Relaxed structures: CaFI on HfNI

In the stack, the two sheets are strained by up to about 3% to share a cell.

The stack (Ca22F22Hf32I54N32), relaxed in r2SCAN+rVV10:
162
Lattice="12.9541 0 0 3.9387 14.0186 0 0 0 30.585" pbc="T T F"
I 5.479 0.294 6.959
I 8.964 1.171 6.959
I 12.448 2.046 6.96
I 2.979 2.922 6.96
I 6.463 3.798 6.96
I 9.948 4.674 6.959
I 13.433 5.55 6.959
I 3.964 6.426 6.958
I 7.448 7.302 6.958
I 10.933 8.179 6.958
I 14.418 9.055 6.958
I 4.948 9.932 6.958
I 8.433 10.808 6.958
I 11.918 11.684 6.958
I 15.402 12.561 6.958
I 5.933 13.437 6.958
Hf 0 0.002 9.172
Hf 3.485 0.877 9.173
Hf 6.969 1.753 9.174
Hf 10.454 2.628 9.173
Hf 0.984 3.504 9.173
Hf 4.469 4.38 9.172
Hf 7.953 5.256 9.171
Hf 11.438 6.133 9.17
Hf 1.969 7.009 9.169
Hf 5.453 7.885 9.169
Hf 8.938 8.761 9.169
Hf 12.423 9.637 9.169
Hf 2.954 10.514 9.17
Hf 6.439 11.391 9.17
Hf 9.923 12.268 9.17
Hf 13.408 13.144 9.171
N 10.955 0.593 9.589
N 1.486 1.469 9.59
N 4.97 2.344 9.59
N 8.455 3.22 9.591
N 11.939 4.096 9.589
N 2.469 4.973 9.588
N 5.953 5.848 9.587
N 9.438 6.725 9.586
N 12.923 7.601 9.585
N 3.454 8.478 9.585
N 6.939 9.354 9.585
N 10.424 10.231 9.586
N 13.908 11.107 9.586
N 4.439 11.984 9.587
N 7.923 12.86 9.587
N 11.409 13.737 9.588
N 3.489 0.87 11.337
N 6.974 1.745 11.339
N 10.459 2.619 11.338
N 0.989 3.495 11.337
N 4.473 4.371 11.334
N 7.957 5.249 11.332
N 11.442 6.126 11.329
N 1.973 7.003 11.328
N 5.458 7.878 11.329
N 8.944 8.753 11.33
N 12.429 9.627 11.33
N 2.96 10.505 11.33
N 6.444 11.382 11.329
N 9.928 12.261 11.33
N 13.413 13.138 11.33
N 3.943 14.014 11.334
Hf 11.943 4.09 11.75
Hf 2.473 4.967 11.748
Hf 5.958 5.842 11.747
Hf 9.443 6.718 11.747
Hf 12.928 7.594 11.746
Hf 3.459 8.47 11.746
Hf 6.944 9.346 11.745
Hf 10.429 10.222 11.745
Hf 13.914 11.098 11.745
Hf 4.444 11.974 11.746
Hf 7.929 12.85 11.748
Hf 11.414 13.727 11.75
Hf 10.959 0.584 11.751
Hf 1.49 1.461 11.753
Hf 4.974 2.337 11.753
Hf 8.459 3.214 11.752
I 13.43 5.555 13.948
I 3.957 6.428 13.949
I 8.444 10.802 13.948
I 11.926 11.675 13.942
I 15.406 12.549 13.947
I 5.479 0.285 13.974
I 8.965 1.164 13.983
I 12.451 2.043 13.985
I 2.982 2.922 13.979
I 6.466 3.801 13.968
I 9.948 4.679 13.956
I 7.441 7.301 13.957
I 10.93 8.176 13.965
I 14.422 9.053 13.966
I 4.958 9.928 13.958
I 5.933 13.425 13.96
I 2.257 0.814 17.795
I 6.147 2.079 17.79
I 10.039 3.348 17.796
I 13.936 4.622 17.804
I 4.881 5.9 17.804
I 8.771 7.178 17.795
I 12.65 8.453 17.789
I 3.573 9.727 17.794
I 7.458 11.004 17.805
I 11.355 12.284 17.811
I 15.255 13.562 17.805
Ca 8.733 0.808 19.431
Ca 12.623 2.082 19.43
Ca 3.56 3.353 19.43
Ca 7.453 4.629 19.429
Ca 11.344 5.903 19.431
Ca 2.28 7.179 19.431
Ca 6.17 8.453 19.432
Ca 10.061 9.727 19.432
Ca 13.952 11.002 19.432
Ca 4.889 12.277 19.431
Ca 8.781 13.555 19.431
F 0.312 0.171 20.667
F 6.787 0.172 20.668
F 4.201 1.444 20.667
F 10.677 1.445 20.669
F 1.615 2.718 20.666
F 8.091 2.719 20.664
F 5.507 3.991 20.666
F 11.983 3.993 20.667
F 2.921 5.267 20.668
F 9.397 5.266 20.666
F 6.814 6.543 20.668
F 13.289 6.543 20.666
F 4.225 7.816 20.666
F 10.703 7.816 20.667
F 8.116 9.091 20.666
F 14.592 9.091 20.668
F 5.528 10.364 20.669
F 12.007 10.363 20.667
F 9.419 11.638 20.667
F 15.898 11.639 20.665
F 6.834 12.914 20.667
F 13.312 12.913 20.668
Ca 2.256 0.807 21.905
Ca 6.146 2.082 21.905
Ca 10.036 3.354 21.905
Ca 13.93 4.63 21.905
Ca 4.867 5.903 21.905
Ca 8.758 7.178 21.906
Ca 12.648 8.453 21.907
Ca 3.583 9.728 21.906
Ca 7.474 11.003 21.906
Ca 11.366 12.276 21.904
Ca 15.259 13.552 21.905
I 8.732 0.807 23.542
I 12.624 2.082 23.543
I 3.561 3.356 23.542
I 7.451 4.63 23.542
I 11.342 5.905 23.542
I 2.28 7.179 23.542
I 6.17 8.453 23.542
I 10.061 9.728 23.542
I 13.953 11.003 23.542
I 4.889 12.277 23.542
I 8.78 13.551 23.542
